Relaxed structures: Pm-3m TaIr3(111) on P-3m1 PdTe2(0001)

4 cells of TaIr3(111) on 7 of PdTe2(0001), with [1-10] along [5-4-10]; the film is strained by −2.4% and −2.4% in the plane and +1.1% along its normal. The learned potential PET-MAD placed the film on the substrate, for up to three pairs of terminations. DFT then relaxed up to 6 Å on each side of the interface, with the rest of the substrate held and the rest of the film rigid, and the same atoms of each slab alone.

The interface (72 Ir, 21 Pd, 24 Ta and 42 Te atoms), relaxed in r2SCAN+rVV10:
159
Lattice="-2.0278 10.537 0 -8.1114 -7.0247 0 0 0 40.32" pbc="T T F"
Te -8.113 -2.342 6.776
Te -4.058 -2.342 6.776
Te -6.085 1.171 6.776
Te -2.03 1.171 6.776
Te -8.113 4.683 6.776
Te -4.058 4.683 6.776
Te -2.03 8.195 6.776
Pd -6.085 -3.513 8.145
Pd -8.113 -0.001 8.145
Pd -4.057 -0.001 8.145
Pd -0.002 -0.001 8.145
Pd -6.085 3.511 8.145
Pd -2.03 3.511 8.145
Pd -4.057 7.024 8.145
Te -8.115 -4.684 9.488
Te -6.087 -1.171 9.488
Te -2.031 -1.171 9.488
Te -8.115 2.341 9.488
Te -4.059 2.341 9.488
Te -6.087 5.853 9.488
Te -2.031 5.853 9.488
Te -8.111 -2.342 11.95
Te -4.056 -2.342 11.95
Te -6.084 1.171 11.95
Te -2.028 1.171 11.95
Te -8.111 4.683 11.95
Te -4.056 4.683 11.95
Te -2.028 8.195 11.95
Pd -6.083 -3.512 13.318
Pd -8.111 0 13.318
Pd -4.056 0 13.318
Pd 0 0 13.318
Pd -6.084 3.512 13.318
Pd -2.028 3.512 13.318
Pd -4.056 7.025 13.318
Te -8.111 -4.683 14.685
Te -6.084 -1.171 14.685
Te -2.028 -1.171 14.685
Te -8.111 2.342 14.685
Te -4.056 2.342 14.685
Te -6.084 5.854 14.685
Te -2.028 5.854 14.685
Te -4.05 -2.347 16.978
Te -1.993 1.184 17.044
Te -8.151 -2.322 17.053
Te -6.078 1.211 17.104
Te -4.066 4.643 17.058
Te -8.14 4.657 17.09
Te -1.988 8.181 17.104
Pd -6.065 -3.498 18.367
Pd -4.046 -0.031 18.38
Pd -2.027 3.505 18.43
Pd -4.077 7.024 18.388
Pd -8.11 -7.003 18.455
Pd -8.126 -0.026 18.455
Pd -6.057 3.513 18.464
Te -6.108 -1.209 19.74
Te -2.031 -1.145 19.734
Te -6.054 5.846 19.758
Te -8.007 -4.452 19.973
Te -3.856 2.112 19.983
Te -2.29 5.8 19.988
Te -8.106 2.303 20.121
Ir -6.066 -4.151 22.317
Ir -8.588 -3.259 22.313
Ir -6.539 -1.484 22.281
Ir -1.982 -0.663 22.278
Ir -4.522 0.263 22.321
Ir -7.054 1.133 22.325
Ir -9.597 1.992 22.325
Ir -2.493 2 22.306
Ir -7.578 3.766 22.334
Ir -3.013 4.633 22.309
Ir -5.569 5.515 22.287
Ir -3.5 7.257 22.329
Ta -8.091 -5.935 22.371
Ta -4.022 -2.387 22.377
Ta -9.05 -0.622 22.373
Ta -5.057 2.912 22.378
Ta -7.063 -2.977 24.466
Ir -2.505 -2.101 24.549
Ir -5.028 -1.221 24.547
Ta -3.009 0.54 24.465
Ta -8.076 2.294 24.482
Ta -4.017 5.805 24.471
Ir -6.561 -5.614 24.567
Ir -4.529 -3.846 24.552
Ir -7.563 -0.346 24.586
Ir -0.481 -0.341 24.585
Ir -5.543 1.423 24.572
Ir -0.983 2.286 24.551
Ir -3.517 3.179 24.555
Ir -6.045 4.059 24.587
Ir -1.477 4.928 24.552
Ir -1.984 7.56 24.57
Ir -7.567 -4.432 26.813
Ir -5.544 -2.677 26.812
Ir -8.075 -1.806 26.819
Ir -3.509 -0.923 26.812
Ir -8.586 0.834 26.821
Ir -1.488 0.833 26.818
Ir -4.016 1.707 26.814
Ir -6.554 2.584 26.821
Ir -9.087 3.468 26.821
Ir -4.523 4.346 26.822
Ir -2.502 6.098 26.814
Ir -5.034 6.974 26.81
Ta -6.046 -0.048 26.869
Ta -1.991 3.466 26.867
Ta -7.062 5.223 26.869
Ta -3.007 8.734 26.869
Ta -8.076 -5.903 29.091
Ir -6.048 -4.147 29.091
Ir -8.583 -3.269 29.091
Ta -4.021 -2.391 29.091
Ir -6.555 -1.513 29.091
Ta -9.09 -0.635 29.091
Ir -1.993 -0.635 29.091
Ir -4.528 0.244 29.091
Ir -7.062 1.122 29.091
Ir -9.597 2 29.091
Ir -2.5 2 29.091
Ta -5.035 2.878 29.091
Ir -7.569 3.756 29.091
Ir -3.007 4.634 29.091
Ir -5.542 5.512 29.091
Ir -3.514 7.268 29.091
Ir -6.555 -5.611 31.347
Ir -4.527 -3.854 31.349
Ir -2.499 -2.098 31.347
Ir -5.034 -1.221 31.348
Ir -7.569 -0.342 31.347
Ir -0.472 -0.342 31.349
Ir -5.541 1.414 31.349
Ir -0.978 2.291 31.348
Ir -3.513 3.17 31.347
Ir -6.047 4.047 31.348
Ir -1.486 4.926 31.349
Ir -1.992 7.56 31.348
Ta -7.063 -2.976 31.425
Ta -3.007 0.537 31.425
Ta -8.076 2.293 31.425
Ta -4.021 5.805 31.425
Ir -7.562 -4.428 33.572
Ir -5.557 -2.69 33.574
Ir -8.066 -1.821 33.572
Ir -3.506 -0.915 33.572
Ta -6.047 -0.051 33.563
Ir -8.575 0.841 33.572
Ir -1.502 0.822 33.574
Ir -4.01 1.692 33.572
Ir -6.571 2.578 33.574
Ir -9.08 3.448 33.572
Ta -1.991 3.461 33.563
Ir -4.52 4.353 33.572
Ta -7.061 5.217 33.563
Ir -2.515 6.091 33.574
Ir -5.024 6.96 33.572
Ta -3.005 8.729 33.563

The strained slab of Pm-3m TaIr3(111) alone (72 Ir and 24 Ta atoms), relaxed in r2SCAN+rVV10:
96
Lattice="-2.0278 10.537 0 -8.1114 -7.0247 0 0 0 25.6" pbc="T T F"
Ta -8.058 -5.882 7.195
Ir -6.047 -4.118 7.166
Ir -8.547 -3.252 7.166
Ta -4.002 -2.369 7.195
Ir -6.55 -1.527 7.166
Ta -9.072 -0.613 7.195
Ir -1.992 -0.605 7.166
Ir -4.491 0.261 7.166
Ir -7.061 1.151 7.166
Ir -9.561 2.017 7.166
Ir -2.494 1.985 7.166
Ta -5.016 2.899 7.195
Ir -7.564 3.742 7.166
Ir -3.006 4.663 7.166
Ir -5.505 5.529 7.166
Ir -3.508 7.254 7.166
Ta -7.05 -2.971 9.307
Ta -2.994 0.541 9.307
Ta -8.064 2.297 9.307
Ta -4.008 5.81 9.307
Ir -6.545 -5.604 9.406
Ir -4.514 -3.846 9.407
Ir -2.489 -2.092 9.406
Ir -5.02 -1.215 9.405
Ir -7.559 -0.336 9.406
Ir -0.459 -0.334 9.407
Ir -5.528 1.422 9.407
Ir -0.964 2.297 9.405
Ir -3.503 3.177 9.406
Ir -6.034 4.053 9.405
Ir -1.472 4.934 9.407
Ir -1.978 7.566 9.405
Ir -7.555 -4.429 11.656
Ir -5.53 -2.674 11.654
Ir -8.062 -1.798 11.654
Ir -3.5 -0.916 11.656
Ta -6.035 -0.039 11.685
Ir -8.569 0.84 11.656
Ir -1.474 0.838 11.654
Ir -4.006 1.715 11.654
Ir -6.544 2.594 11.654
Ir -9.076 3.471 11.654
Ta -1.979 3.473 11.685
Ir -4.513 4.352 11.656
Ta -7.049 5.229 11.685
Ir -2.488 6.106 11.654
Ir -5.02 6.983 11.654
Ta -2.993 8.741 11.685
Ta -8.064 -5.897 13.929
Ir -6.036 -4.141 13.929
Ir -8.571 -3.263 13.929
Ta -4.008 -2.384 13.929
Ir -6.543 -1.506 13.929
Ta -9.078 -0.628 13.929
Ir -1.981 -0.628 13.929
Ir -4.515 0.25 13.929
Ir -7.05 1.128 13.929
Ir -9.585 2.006 13.929
Ir -2.487 2.006 13.929
Ta -5.022 2.884 13.929
Ir -7.557 3.762 13.929
Ir -2.994 4.64 13.929
Ir -5.529 5.518 13.929
Ir -3.501 7.274 13.929
Ir -6.543 -5.604 16.186
Ir -4.515 -3.848 16.187
Ir -2.487 -2.092 16.186
Ir -5.021 -1.215 16.186
Ir -7.556 -0.336 16.186
Ir -0.459 -0.336 16.187
Ir -5.529 1.42 16.187
Ir -0.966 2.297 16.186
Ir -3.501 3.177 16.186
Ir -6.035 4.053 16.186
Ir -1.473 4.933 16.187
Ir -1.979 7.566 16.186
Ta -7.05 -2.969 16.263
Ta -2.994 0.543 16.263
Ta -8.064 2.299 16.263
Ta -4.008 5.811 16.263
Ir -7.549 -4.421 18.41
Ir -5.545 -2.684 18.412
Ir -8.054 -1.814 18.41
Ir -3.494 -0.909 18.41
Ta -6.034 -0.045 18.401
Ir -8.563 0.847 18.41
Ir -1.489 0.829 18.412
Ir -3.998 1.698 18.41
Ir -6.559 2.585 18.412
Ir -9.068 3.454 18.41
Ta -1.979 3.467 18.401
Ir -4.508 4.359 18.41
Ta -7.048 5.223 18.401
Ir -2.503 6.097 18.412
Ir -5.012 6.967 18.41
Ta -2.993 8.736 18.401
